Relaxed surfaces of Sr5Rh14B10 (Fmmm)

Miller indices refer to the conventional cell with roughly a = 5.6 Å, b = 9.8 Å, c = 28.9 Å. A slab's termination, or an adsorbate's site, needn't be the most stable one. Unless it was free, the lattice is the bulk crystal's, which may come from another functional.

A (115) slab with CO added as an adsorbate (40 B, 1 C, 1 O, 56 Rh and 20 Sr atoms), relaxed in r2SCAN with the first 61 atoms held:
118
Lattice="11.3536 0 0 1.2458 18.8786 0 0 0 22.8463" pbc="T T F"
Sr 1.313 18.223 6.169
Sr 2.713 7.754 6.47
Sr 8.353 7.772 6.483
B 2.891 3.373 7.219
B 8.635 3.361 7.206
B 1.316 14.544 7.188
B 6.984 14.577 7.209
Rh 8.656 1.308 7.449
Rh 2.835 1.305 7.451
Rh 4.186 5.021 7.495
Rh 9.848 5.055 7.496
Rh 5.537 8.742 7.508
Rh 11.193 8.748 7.48
Rh 2.729 16.128 7.522
Rh 11.263 16.128 7.526
Rh 5.626 16.229 7.49
Rh 8.378 16.206 7.488
Rh 1.42 5.149 7.621
Rh 7.087 5.123 7.579
B 5.647 6.648 7.6
B 11.309 6.662 7.582
Rh 1.312 12.504 7.571
Rh 6.978 12.519 7.562
B 9.843 17.746 7.709
B 4.149 17.753 7.711
Sr 5.74 1.963 7.777
B 1.249 10.2 7.838
Sr 4.16 13.163 7.779
Sr 9.812 13.16 7.751
B 6.932 10.222 7.863
Sr 11.417 2.28 8.164
B 4.119 9.202 8.895
B 9.78 9.222 8.88
B 1.323 16.773 8.889
B 7.007 16.803 8.871
B 2.86 5.514 8.993
B 8.49 5.541 8.974
Rh 4.213 7.117 9.243
Rh 9.847 7.141 9.23
Rh 2.732 10.753 9.194
Rh 8.408 10.79 9.209
Rh 2.727 18.445 9.158
Rh 8.448 18.45 9.17
Rh 5.552 18.469 9.2
Rh 11.265 18.466 9.181
Rh 2.905 3.336 9.289
Rh 8.559 3.352 9.277
Rh 5.56 10.861 9.322
Rh 11.233 10.856 9.298
Rh 1.314 14.58 9.337
Rh 6.985 14.589 9.321
B 2.921 1.177 9.477
B 8.618 1.187 9.476
B 1.3 12.451 9.615
B 6.969 12.461 9.618
Sr 1.377 7.955 9.93
Sr 7.041 8.069 10.052
Sr 4.184 15.738 10.174
Sr 9.8 15.724 10.172
Sr 5.697 4.514 10.295
Sr 11.361 4.628 10.416
B 0.086 0.13 10.73
B 5.77 0.121 10.724
B 4.121 11.392 10.873
B 9.811 11.388 10.875
Rh 1.507 1.723 11.047
Rh 7.178 1.723 11.024
Rh 1.326 16.887 11.004
Rh 6.988 16.877 11.02
Rh 4.329 1.79 11.137
Rh 2.894 5.439 11.117
Rh 8.524 5.45 11.095
Rh 4.179 9.232 11.065
Rh 9.826 9.285 11.087
Rh 10.007 1.827 11.15
Rh 2.712 12.986 11.185
Rh 5.55 12.999 11.189
Rh 8.45 12.962 11.161
Rh 11.234 12.973 11.193
B 9.873 7.058 11.344
B 4.245 7.044 11.369
B 2.963 3.358 11.466
B 8.621 3.373 11.453
B 1.314 14.67 11.456
B 6.968 14.65 11.477
Sr 1.35 10.299 12.216
B 5.804 2.363 12.482
B 11.492 2.381 12.505
B 4.142 13.711 12.634
B 9.829 13.799 12.559
Sr 4.169 18.303 12.603
Sr 9.823 18.3 12.567
B 7.098 5.929 12.742
Rh 11.32 7.404 12.707
Sr 7.028 10.618 12.655
Rh 0.072 0.082 12.777
Rh 5.756 0.069 12.782
Rh 7.199 3.837 12.84
B 1.445 5.906 12.777
Rh 2.887 7.524 12.846
Rh 5.649 7.473 12.762
Rh 8.557 7.52 12.842
Rh 2.72 15.332 12.811
Rh 8.341 15.262 12.844
Rh 11.265 15.348 12.796
Rh 1.556 3.824 12.869
Rh 4.104 11.258 12.898
Rh 5.597 15.255 12.855
B 9.876 9.138 13.136
B 4.16 9.197 13.137
Rh 9.971 11.201 13.095
B 6.974 16.898 13.134
B 1.338 16.927 13.153
Sr 4.388 4.831 13.869
Sr 10.031 4.808 13.882
Sr 1.262 13.282 14.268
C 10.29 11.669 14.846
O 10.71 12.05 15.88

A (115) slab (40 B, 56 Rh and 20 Sr atoms), relaxed in HSE06+D4 with the first 61 atoms held:
116
Lattice="11.3536 0 0 1.2458 18.8786 0 0 0 22.8463" pbc="T T F"
Sr 1.313 18.223 6.169
Sr 2.713 7.754 6.47
Sr 8.353 7.772 6.483
B 2.891 3.373 7.219
B 8.635 3.361 7.206
B 1.316 14.544 7.188
B 6.984 14.577 7.209
Rh 8.656 1.308 7.449
Rh 2.835 1.305 7.451
Rh 4.186 5.021 7.495
Rh 9.848 5.055 7.496
Rh 5.537 8.742 7.508
Rh 11.193 8.748 7.48
Rh 2.729 16.128 7.522
Rh 11.263 16.128 7.526
Rh 5.626 16.229 7.49
Rh 8.378 16.206 7.488
Rh 1.42 5.149 7.621
Rh 7.087 5.123 7.579
B 5.647 6.648 7.6
B 11.309 6.662 7.582
Rh 1.312 12.504 7.571
Rh 6.978 12.519 7.562
B 9.843 17.746 7.709
B 4.149 17.753 7.711
Sr 5.74 1.963 7.777
B 1.249 10.2 7.838
Sr 4.16 13.163 7.779
Sr 9.812 13.16 7.751
B 6.932 10.222 7.863
Sr 11.417 2.28 8.164
B 4.119 9.202 8.895
B 9.78 9.222 8.88
B 1.323 16.773 8.889
B 7.007 16.803 8.871
B 2.86 5.514 8.993
B 8.49 5.541 8.974
Rh 4.213 7.117 9.243
Rh 9.847 7.141 9.23
Rh 2.732 10.753 9.194
Rh 8.408 10.79 9.209
Rh 2.727 18.445 9.158
Rh 8.448 18.45 9.17
Rh 5.552 18.469 9.2
Rh 11.265 18.466 9.181
Rh 2.905 3.336 9.289
Rh 8.559 3.352 9.277
Rh 5.56 10.861 9.322
Rh 11.233 10.856 9.298
Rh 1.314 14.58 9.337
Rh 6.985 14.589 9.321
B 2.921 1.177 9.477
B 8.618 1.187 9.476
B 1.3 12.451 9.615
B 6.969 12.461 9.618
Sr 1.377 7.955 9.93
Sr 7.041 8.069 10.052
Sr 4.184 15.738 10.174
Sr 9.8 15.724 10.172
Sr 5.697 4.514 10.295
Sr 11.361 4.628 10.416
B 0.083 0.125 10.701
B 5.764 0.118 10.7
B 4.123 11.396 10.843
B 9.82 11.406 10.84
Rh 1.496 1.728 11.013
Rh 7.168 1.727 10.988
Rh 4.175 9.227 11.031
Rh 9.825 9.244 11.019
Rh 1.315 16.877 10.968
Rh 7.001 16.872 10.982
Rh 4.335 1.785 11.077
Rh 10.009 1.813 11.088
Rh 2.893 5.437 11.081
Rh 8.532 5.459 11.066
Rh 2.724 12.985 11.13
Rh 5.53 13.008 11.137
Rh 8.441 12.989 11.104
Rh 11.254 13.007 11.152
B 4.228 7.053 11.333
B 9.859 7.08 11.314
B 2.946 3.346 11.425
B 8.611 3.362 11.41
B 1.303 14.679 11.412
B 6.977 14.651 11.437
Sr 1.32 10.299 12.103
B 5.793 2.367 12.396
B 11.475 2.392 12.418
Sr 6.999 10.629 12.45
Sr 9.824 18.312 12.439
B 4.144 13.746 12.518
B 9.83 13.73 12.523
Sr 4.173 18.314 12.46
Rh 5.76 0.049 12.738
Rh 0.072 0.063 12.729
B 1.45 5.927 12.673
B 7.113 5.937 12.656
Rh 5.639 7.425 12.705
Rh 11.307 7.413 12.662
Rh 1.52 3.841 12.794
Rh 7.18 3.847 12.767
Rh 2.885 7.516 12.795
Rh 8.552 7.54 12.798
Rh 9.905 11.238 12.849
Rh 8.356 15.23 12.791
Rh 2.707 15.317 12.757
Rh 5.602 15.254 12.788
Rh 11.259 15.318 12.76
Rh 4.085 11.231 12.854
B 9.877 9.183 13.041
B 7 16.875 13.043
B 4.113 9.198 13.056
B 1.307 16.914 13.06
Sr 4.36 4.779 13.782
Sr 10 4.806 13.801
Sr 1.31 13.207 14.064

A (115) slab with CO added as an adsorbate (40 B, 1 C, 1 O, 56 Rh and 20 Sr atoms), relaxed in HSE06+D4 with the first 61 atoms held:
118
Lattice="11.3536 0 0 1.2458 18.8786 0 0 0 22.8463" pbc="T T F"
Sr 1.313 18.223 6.169
Sr 2.713 7.754 6.47
Sr 8.353 7.772 6.483
B 2.891 3.373 7.219
B 8.635 3.361 7.206
B 1.316 14.544 7.188
B 6.984 14.577 7.209
Rh 8.656 1.308 7.449
Rh 2.835 1.305 7.451
Rh 4.186 5.021 7.495
Rh 9.848 5.055 7.496
Rh 5.537 8.742 7.508
Rh 11.193 8.748 7.48
Rh 2.729 16.128 7.522
Rh 11.263 16.128 7.526
Rh 5.626 16.229 7.49
Rh 8.378 16.206 7.488
Rh 1.42 5.149 7.621
Rh 7.087 5.123 7.579
B 5.647 6.648 7.6
B 11.309 6.662 7.582
Rh 1.312 12.504 7.571
Rh 6.978 12.519 7.562
B 9.843 17.746 7.709
B 4.149 17.753 7.711
Sr 5.74 1.963 7.777
B 1.249 10.2 7.838
Sr 4.16 13.163 7.779
Sr 9.812 13.16 7.751
B 6.932 10.222 7.863
Sr 11.417 2.28 8.164
B 4.119 9.202 8.895
B 9.78 9.222 8.88
B 1.323 16.773 8.889
B 7.007 16.803 8.871
B 2.86 5.514 8.993
B 8.49 5.541 8.974
Rh 4.213 7.117 9.243
Rh 9.847 7.141 9.23
Rh 2.732 10.753 9.194
Rh 8.408 10.79 9.209
Rh 2.727 18.445 9.158
Rh 8.448 18.45 9.17
Rh 5.552 18.469 9.2
Rh 11.265 18.466 9.181
Rh 2.905 3.336 9.289
Rh 8.559 3.352 9.277
Rh 5.56 10.861 9.322
Rh 11.233 10.856 9.298
Rh 1.314 14.58 9.337
Rh 6.985 14.589 9.321
B 2.921 1.177 9.477
B 8.618 1.187 9.476
B 1.3 12.451 9.615
B 6.969 12.461 9.618
Sr 1.377 7.955 9.93
Sr 7.041 8.069 10.052
Sr 4.184 15.738 10.174
Sr 9.8 15.724 10.172
Sr 5.697 4.514 10.295
Sr 11.361 4.628 10.416
B 0.082 0.124 10.7
B 5.765 0.119 10.699
B 4.123 11.393 10.844
B 9.806 11.388 10.83
Rh 1.499 1.726 11.013
Rh 7.171 1.728 10.991
Rh 4.176 9.227 11.028
Rh 9.825 9.274 11.045
Rh 1.327 16.882 10.965
Rh 6.988 16.877 10.98
Rh 4.336 1.784 11.074
Rh 10.013 1.813 11.085
Rh 2.895 5.435 11.081
Rh 8.531 5.447 11.062
Rh 2.716 12.976 11.149
Rh 5.539 12.997 11.141
Rh 8.459 12.97 11.113
Rh 11.228 12.97 11.147
B 4.227 7.054 11.33
B 9.854 7.073 11.308
B 2.95 3.342 11.424
B 8.613 3.356 11.413
B 6.973 14.642 11.441
B 1.305 14.658 11.413
Sr 1.355 10.298 12.137
B 5.791 2.366 12.397
B 11.477 2.389 12.417
Sr 9.826 18.312 12.436
Sr 7.041 10.63 12.514
B 4.146 13.749 12.515
B 9.824 13.796 12.481
Sr 4.174 18.31 12.466
B 7.118 5.939 12.647
Rh 11.309 7.383 12.647
Rh 0.075 0.065 12.732
Rh 5.758 0.055 12.738
B 1.468 5.918 12.678
Rh 5.635 7.437 12.703
Rh 11.257 15.336 12.73
Rh 1.526 3.835 12.796
Rh 7.173 3.849 12.767
Rh 2.885 7.514 12.791
Rh 8.558 7.515 12.793
Rh 2.699 15.311 12.753
Rh 5.594 15.252 12.785
Rh 8.343 15.254 12.783
Rh 4.114 11.223 12.855
Rh 9.981 11.182 13.023
B 6.989 16.888 13.04
B 9.893 9.133 13.052
B 4.163 9.186 13.053
B 1.327 16.924 13.054
Sr 4.361 4.792 13.784
Sr 10.002 4.774 13.8
Sr 1.205 13.246 14.134
C 10.262 11.633 14.777
O 10.612 11.983 15.834

A (111) slab (30 B, 42 Rh and 15 Sr atoms), relaxed in r2SCAN with the first 34 atoms held:
87
Lattice="5.6768 0 0 1.3845 14.6211 0 0 0 29.564" pbc="T T F"
Rh 1.454 9.501 12.023
B 5.716 5.192 12.114
Sr 4.292 10.841 12.249
Rh 1.454 12.366 12.507
Sr 4.292 13.808 12.751
Rh 0.069 0.629 12.995
Sr 2.908 2.155 13.253
B 1.484 7.803 13.388
Rh 5.746 3.494 13.48
Sr 2.908 5.19 13.766
B 1.488 10.662 13.874
Rh 5.746 6.294 13.953
Rh 2.908 9.062 14.421
Rh 5.746 9.094 14.426
B 1.481 13.537 14.356
B 5.781 1.789 14.846
Rh 2.908 11.965 14.912
Rh 5.746 11.959 14.911
B 4.332 7.533 14.983
B 5.776 4.649 15.327
Rh 1.523 0.217 15.398
Rh 4.362 0.223 15.399
B 4.327 10.393 15.464
Rh 1.523 3.12 15.889
Rh 4.362 3.088 15.883
B 4.334 13.267 15.954
B 2.943 1.521 16.436
Rh 4.362 5.888 16.357
Sr 1.523 6.993 16.544
Rh 4.362 8.688 16.83
B 2.947 4.379 16.922
Sr 1.523 10.028 17.057
Rh 4.362 11.553 17.315
Sr 1.523 12.995 17.559
Sr 1.428 11.885 7.581
Rh 4.278 13.285 7.876
Rh 2.901 1.414 8.328
Sr 5.735 2.164 8.267
Rh 2.891 4.285 8.711
Sr 5.665 5.949 8.763
B 4.225 8.574 8.965
B 4.248 11.586 9.054
Rh 2.791 7.23 9.217
Rh 5.645 9.905 9.58
Rh 2.851 10.031 9.566
B 4.261 14.38 9.576
B 2.878 2.646 9.96
B 1.371 8.382 10.144
Rh 2.831 12.819 10.15
Rh 5.72 12.771 10.138
B 2.834 5.476 10.376
Rh 4.323 1.01 10.647
Rh 1.469 1.038 10.653
B 1.436 11.234 10.679
Rh 1.444 3.907 11.06
Rh 4.315 3.947 11.078
B 1.436 14.105 11.158
Rh 1.391 6.702 11.539
B 5.713 2.362 11.615
Sr 4.258 7.758 11.749
Rh 4.357 14.429 17.811
Sr 0.133 1.353 18.03
B 4.402 6.991 18.214
Rh 2.985 2.679 18.299
Sr 5.849 4.418 18.558
B 4.393 9.807 18.676
Rh 3.042 5.495 18.764
Rh 2.998 8.295 19.249
Rh 5.79 8.269 19.232
B 4.374 12.676 19.194
B 3.015 0.933 19.659
Rh 2.94 11.112 19.725
Rh 5.822 11.152 19.72
B 1.593 6.697 19.925
B 3.069 3.828 20.125
Rh 2.962 13.932 20.239
Rh 5.8 13.996 20.247
B 1.546 9.515 20.348
B 1.544 12.476 20.417
Rh 1.613 2.127 20.721
Rh 4.463 2.286 20.719
B 0.173 0.728 20.836
Rh 1.644 4.935 21.07
B 5.896 3.589 21.306
Sr 4.432 6.12 21.627
Rh 1.571 7.879 21.562
Sr 4.429 9.823 21.865

A (111) slab (30 B, 42 Rh and 15 Sr atoms), relaxed in r2SCAN with the first 33 atoms held:
87
Lattice="5.6768 0 0 1.3845 14.6211 0 0 0 29.578" pbc="T T F"
Sr 4.292 10.841 12.006
Rh 1.454 12.366 12.263
Sr 4.292 13.808 12.507
Rh 0.069 0.629 12.751
Sr 2.908 2.155 13.009
B 1.484 7.803 13.144
Rh 5.746 3.494 13.236
Sr 2.908 5.19 13.522
B 1.488 10.662 13.63
Rh 5.746 6.294 13.709
B 1.481 13.537 14.112
Rh 2.908 9.062 14.177
Rh 5.746 9.094 14.183
B 5.781 1.789 14.602
B 4.332 7.533 14.739
Rh 2.908 11.965 14.668
Rh 5.746 11.959 14.667
B 5.776 4.649 15.083
Rh 1.523 0.217 15.154
Rh 4.362 0.223 15.155
B 4.327 10.393 15.22
Rh 1.523 3.12 15.645
Rh 4.362 3.088 15.639
B 4.334 13.267 15.71
Rh 4.362 5.888 16.113
B 2.943 1.521 16.192
Sr 1.523 6.993 16.3
Rh 4.362 8.688 16.586
B 2.947 4.379 16.678
Sr 1.523 10.028 16.813
Rh 4.362 11.553 17.071
Sr 1.523 12.995 17.315
Rh 4.362 14.438 17.559
Sr 1.432 13.835 7.622
Rh 2.909 1.377 8.022
Sr 5.725 2.794 8.25
Sr 5.741 6.295 8.304
Rh 2.902 4.405 8.464
B 4.194 8.612 8.716
Rh 2.8 7.239 9.002
B 4.255 11.454 9.164
Rh 5.638 9.904 9.311
Rh 2.81 10.046 9.309
B 4.264 14.41 9.275
B 2.872 2.662 9.59
Rh 5.679 12.781 9.848
B 1.376 8.369 9.943
Rh 2.877 12.838 9.862
B 2.847 5.483 10.191
Rh 1.467 1.025 10.364
Rh 4.337 0.985 10.351
B 1.416 11.254 10.404
Rh 1.457 3.909 10.821
Rh 4.309 3.958 10.839
B 1.446 14.127 10.916
Rh 1.389 6.696 11.302
B 5.715 2.352 11.366
Sr 4.266 7.769 11.502
B 5.716 5.186 11.845
Rh 1.442 9.512 11.756
Sr 0.134 1.351 17.778
B 4.392 6.993 17.979
Rh 2.989 2.676 18.056
Sr 5.845 4.41 18.312
B 4.392 9.823 18.441
Rh 3.038 5.49 18.515
B 4.373 12.69 18.921
Rh 5.795 8.238 18.987
Rh 2.986 8.281 19.004
B 3.014 0.911 19.449
Rh 2.968 11.16 19.409
Rh 5.78 11.191 19.414
B 1.576 6.712 19.639
B 3.059 3.833 19.884
Rh 2.952 13.943 19.992
Rh 5.799 13.99 20.005
B 1.548 9.51 20.161
B 1.549 12.404 20.404
B 0.171 0.735 20.544
Rh 1.609 2.167 20.467
Rh 4.468 2.305 20.479
Rh 1.636 4.974 20.822
B 5.893 3.614 21.074
Sr 4.424 6.14 21.368
Rh 1.554 7.828 21.355
Sr 4.385 9.837 21.684
Rh 1.539 10.781 21.695

A (115) slab (30 B, 42 Rh and 15 Sr atoms), relaxed in r2SCAN:
87
Lattice="5.6768 0 0 1.2458 18.8786 0 0 0 26.4063" pbc="T T F"
Sr 2.56 17.457 7.497
Sr 2.158 5.109 7.973
B 4.124 2.24 8.337
B 4.9 6.095 8.306
B 2.603 13.704 8.398
Rh 4.981 4.091 8.627
Rh 4.174 7.957 8.562
Rh 1.166 8.068 8.556
Sr 5.452 12.132 8.627
Rh 4.097 0.262 8.708
Rh 2.617 11.675 8.774
Rh 1.157 15.237 8.751
Rh 3.996 15.261 8.759
B 2.633 9.361 8.934
B 5.401 16.882 8.852
Sr 1.208 1.537 9.552
B 5.485 8.376 10.072
B 2.556 15.862 10.153
Rh 5.552 6.2 10.322
Rh 3.995 2.388 10.447
Rh 1.2 10.027 10.477
Rh 4.059 10.03 10.457
Rh 3.947 17.511 10.458
Rh 6.808 17.533 10.472
B 5.421 4.011 10.617
Rh 2.592 13.707 10.577
B 4.106 0.279 10.746
B 2.636 11.58 10.829
Sr 2.692 7.036 11.062
Sr 5.424 14.646 11.376
B 2.6 2.897 11.902
B 5.467 10.533 11.995
B 2.541 18.078 11.993
Rh 1.233 4.488 12.111
Rh 4.074 4.543 12.181
Rh 5.491 8.35 12.232
Rh 2.676 0.784 12.271
Rh 1.191 12.136 12.381
Rh 4.034 12.141 12.403
Rh 2.579 15.926 12.351
B 5.456 6.177 12.486
B 2.633 13.768 12.711
Sr 5.522 1.711 13.019
Sr 2.63 9.444 13.203
Sr 5.416 17.176 13.387
B 2.628 5.119 13.695
B 5.482 12.71 13.921
Rh 1.227 6.746 14.003
Rh 4.07 6.752 14.026
Rh 2.681 2.961 14.056
Rh 2.585 18.104 14.135
Rh 5.447 10.537 14.174
Rh 1.186 14.345 14.226
Rh 4.028 14.399 14.295
B 2.72 0.809 14.413
B 5.471 8.355 14.411
B 2.661 15.991 14.504
Sr 5.513 4.241 15.03
Sr 2.569 11.851 15.345
B 2.624 7.308 15.577
B 6.831 18.608 15.66
Rh 2.668 5.18 15.83
B 5.516 14.877 15.789
Rh 1.313 1.377 15.948
Rh 4.129 1.354 15.934
Rh 1.202 8.857 15.949
Rh 4.061 8.86 15.929
Rh 1.266 16.499 15.959
Rh 5.386 12.687 16.085
B 2.704 3.025 16.254
B 5.453 10.511 16.334
Sr 4.052 17.35 16.855
B 2.628 9.526 17.472
B 5.536 2.005 17.554
Rh 1.264 3.627 17.647
Rh 2.643 7.212 17.633
Rh 4.104 3.65 17.655
Rh 6.841 18.625 17.698
Sr 5.485 6.755 17.779
Rh 1.087 10.93 17.845
Rh 5.957 14.796 17.78
Rh 4.094 10.819 17.85
B 2.658 5.183 18.009
B 6.038 12.792 18.101
B 1.137 16.648 18.07
Sr 3.102 13.778 18.433
Sr 2.701 1.43 18.91

A (010) slab (30 B, 42 Rh and 15 Sr atoms), relaxed in r2SCAN with the first 29 atoms held:
87
Lattice="5.607 0 0 2.8035 14.4164 0 0 0 28.5763" pbc="T T F"
B 0 0 12.644
B 5.607 2.915 12.636
B 5.607 5.815 12.641
B 2.804 8.601 12.641
B 2.804 11.501 12.636
Rh 1.402 1.463 13.472
Rh 4.205 1.463 13.472
Rh 1.402 4.369 13.472
Rh 4.205 4.369 13.472
Rh 1.402 7.208 13.472
Rh 4.205 7.208 13.472
Rh 4.205 10.048 13.472
Rh 7.009 10.048 13.472
Rh 4.205 12.954 13.472
Rh 7.009 12.954 13.472
B 2.804 0 14.3
B 2.804 2.915 14.308
B 2.804 5.815 14.303
B 5.607 8.601 14.303
B 5.607 11.501 14.308
Sr 0 0 15.94
Rh 2.804 1.457 15.94
Sr 5.607 3.01 15.94
Rh 2.804 4.401 15.94
Sr 5.607 6.088 15.94
Sr 2.804 8.329 15.94
Rh 5.607 10.015 15.94
Sr 2.804 11.407 15.94
Rh 5.607 12.96 15.94
B 2.804 5.791 7.883
B 5.607 8.625 7.883
B 2.804 0 8.115
B 2.804 2.923 8.247
B 5.607 11.494 8.247
Rh 1.402 7.208 8.413
Rh 4.205 7.208 8.413
Rh 1.399 1.448 8.549
Rh 4.208 1.448 8.549
Rh 1.404 4.38 8.511
Rh 4.203 4.38 8.511
Rh 4.207 10.037 8.511
Rh 7.007 10.037 8.511
Rh 4.203 12.969 8.549
Rh 7.011 12.969 8.549
B 5.607 5.875 9.313
B 2.804 8.542 9.313
B 0 0 9.384
B 5.607 2.927 9.36
B 2.804 11.489 9.36
Sr 2.804 6.111 10.944
Sr 5.607 8.306 10.944
Sr 2.804 0 11.038
Rh 5.607 1.467 11.016
Rh 5.607 4.423 10.986
Rh 2.804 9.993 10.986
Rh 2.804 12.949 11.016
Sr 2.804 3.019 11.072
Sr 5.607 11.397 11.072
B 2.804 0 17.614
B 2.804 2.915 17.597
B 2.804 5.827 17.624
B 5.607 8.59 17.624
B 5.607 11.502 17.597
Rh 1.395 1.469 18.372
Rh 4.212 1.469 18.372
Rh 1.4 4.385 18.375
Rh 4.207 4.385 18.375
Rh 4.203 10.031 18.375
Rh 7.011 10.031 18.375
Rh 4.198 12.947 18.372
Rh 7.016 12.947 18.372
Rh 1.402 7.208 18.481
Rh 4.205 7.208 18.481
B 5.607 5.842 19.323
B 2.804 8.575 19.323
B 0 0 19.358
B 5.607 2.968 19.393
B 2.804 11.448 19.393
Sr 2.804 0 20.749
Rh 5.607 1.488 20.787
Sr 2.804 3.08 20.757
Rh 5.607 4.528 20.818
Rh 2.804 9.888 20.818
Sr 5.607 11.336 20.757
Rh 2.804 12.928 20.787
Sr 2.804 6.222 21.106
Sr 5.607 8.195 21.106

A (113) slab (30 B, 42 Rh and 15 Sr atoms), relaxed in r2SCAN:
87
Lattice="5.6768 0 0 -1.5232 16.1654 0 0 0 28.0489" pbc="T T F"
Sr 4.199 11.346 7.329
Sr 2.698 7.38 7.887
Rh 1.348 12.362 7.939
Rh 1.451 2.536 8.288
Rh 4.108 2.512 8.269
B 3.138 0.684 8.357
B -0.019 3.836 8.484
B 1.238 10.367 8.569
Rh -0.145 8.798 8.677
Sr -1.387 15.638 8.988
Rh 1.438 15.001 9.111
B -0.047 6.775 9.306
Rh 4.275 5.137 9.423
B 2.804 3.432 9.503
Rh 1.36 5.181 9.48
Rh 2.766 11.143 9.937
B 1.34 12.853 9.886
B 4.139 9.532 9.968
Rh -0.11 11.264 10
Rh 2.841 1.301 10.377
B 2.841 5.933 10.842
Rh 4.189 7.558 10.758
Sr -0.008 2.447 10.973
B 1.332 15.447 11.117
Sr 1.375 8.528 11.229
Rh -0.063 13.784 11.229
Rh 2.8 13.757 11.208
B 4.155 12.126 11.318
Rh 2.847 3.915 11.618
Rh 4.217 10.053 12.095
B 2.882 1.864 12.441
Sr -0.005 5.365 12.375
Rh 1.451 0.2 12.491
Rh 4.303 0.182 12.487
B 4.2 14.709 12.567
Sr 1.386 11.259 12.721
B 4.246 8.034 12.846
Rh 2.837 6.426 12.943
Rh 4.223 12.655 13.393
Rh 1.458 2.813 13.792
Rh 4.296 2.845 13.819
B 2.873 4.458 13.762
B 0.041 1.124 13.864
Sr 1.385 13.96 14.024
Rh -0.004 8.909 14.229
B 4.252 10.629 14.185
B 1.42 7.296 14.286
Rh 2.834 8.941 14.257
Rh 4.223 15.264 14.656
Rh 1.455 5.328 15.105
B 0.046 3.72 15.203
Sr 2.906 0.495 15.328
B 4.246 13.21 15.482
B 1.41 9.89 15.608
Rh -0.011 11.572 15.562
Rh 2.841 11.554 15.557
Sr 4.297 6.389 15.674
Rh 0.076 1.701 15.954
Rh 1.446 7.838 16.431
B -1.386 15.794 16.731
Sr 2.917 3.225 16.82
Rh 2.832 14.135 16.82
Rh -0.031 14.162 16.841
B 1.437 12.472 16.931
Sr 4.3 9.307 17.076
B 1.452 5.821 17.207
Rh 0.104 4.196 17.291
Rh 1.452 10.453 17.672
Rh 4.403 0.49 18.049
Rh 1.526 0.611 18.112
B 0.153 2.222 18.08
B 1.429 15.066 18.163
B 1.488 8.322 18.545
Rh 0.017 6.617 18.625
Rh 2.932 6.572 18.568
B 4.339 4.979 18.743
Rh 1.332 12.918 18.938
Sr 4.156 12.281 19.061
Rh 4.437 2.956 19.372
B 3.055 1.387 19.48
B 4.311 7.918 19.565
B 1.154 11.07 19.692
Rh 0.184 9.242 19.779
Rh 2.841 9.218 19.761
Rh 1.421 15.557 20.11
Sr 1.595 4.374 20.162
Sr 0.093 0.408 20.72

A (012) slab (30 B, 42 Rh and 15 Sr atoms), relaxed in r2SCAN with the first 31 atoms held:
87
Lattice="5.607 0 0 2.8035 17.4728 0 0 0 27.318" pbc="T T F"
Sr 5.607 14.684 11.472
B 2.804 11.356 11.773
Rh 4.205 9.685 11.904
Rh 7.009 9.685 11.904
B 5.607 8.022 12.036
Sr 5.607 5.023 12.106
Rh 2.804 13.482 12.296
B 2.804 1.483 12.551
Rh 4.205 17.285 12.682
Rh 7.009 17.285 12.682
B 2.804 15.611 12.826
Rh 2.804 3.631 13.059
Sr 5.607 12.201 13.173
B 2.804 8.961 13.407
Rh 1.402 7.342 13.509
Rh 4.205 7.342 13.509
B 2.804 5.723 13.611
Sr 5.607 2.483 13.845
Rh 2.804 11.053 13.959
B 5.607 16.546 14.192
Rh 4.205 14.871 14.335
Rh 7.009 14.871 14.335
B 2.804 13.201 14.466
Rh 2.804 1.202 14.722
Sr 5.607 9.661 14.912
B 5.607 6.662 14.981
Rh 1.402 4.999 15.113
Rh 4.205 4.999 15.113
B 2.804 3.328 15.245
Sr 0 0 15.545
B 5.607 14.145 15.846
Sr 2.804 2.548 7.68
B 5.607 8.646 7.836
Rh 1.33 6.915 7.969
Rh 4.277 6.915 7.969
B 2.804 5.524 8.153
Rh 5.607 10.604 8.399
Sr 2.804 9.836 8.514
B 2.804 16.129 8.597
Rh 4.153 14.426 8.762
Rh 7.061 14.426 8.762
B 5.607 12.911 8.903
Rh 5.607 0.685 9.106
B 5.607 6.129 9.279
B 5.607 2.849 9.4
Rh 1.393 4.483 9.37
Rh 4.214 4.483 9.37
Sr 5.607 17.182 9.638
Rh 5.607 8.288 9.955
B 2.804 13.736 10.129
Rh 4.196 12.059 10.29
Rh 7.018 12.059 10.29
B 5.607 10.415 10.418
Sr 2.804 7.038 10.737
Rh 2.804 15.887 10.715
B 2.804 3.875 10.851
Rh 1.413 2.216 11.011
Rh 4.194 2.216 11.011
B 5.607 0.534 11.163
Rh 4.197 12.465 15.997
Rh 7.017 12.465 15.997
Sr 2.804 7.793 16.207
B 2.804 10.826 16.168
Rh 5.607 16.269 16.296
B 5.607 4.275 16.629
Rh 1.414 2.612 16.763
Rh 4.193 2.612 16.763
B 2.804 0.929 16.894
Rh 5.607 6.424 17.057
Sr 2.804 14.918 17.345
B 5.607 11.85 17.629
Rh 4.215 10.226 17.658
Rh 6.999 10.226 17.658
B 5.607 8.591 17.75
Rh 5.607 13.994 17.901
Sr 2.804 5.178 18.111
Rh 1.404 0.174 18.243
Rh 4.203 0.174 18.243
B 5.607 1.808 18.276
B 5.607 16.003 18.467
Rh 5.607 4.077 18.666
B 2.804 9.178 18.883
Rh 1.327 7.793 19.047
Rh 4.28 7.793 19.047
B 5.607 6.033 19.215
Sr 2.804 12.151 19.357
Sr 2.804 2.123 19.79
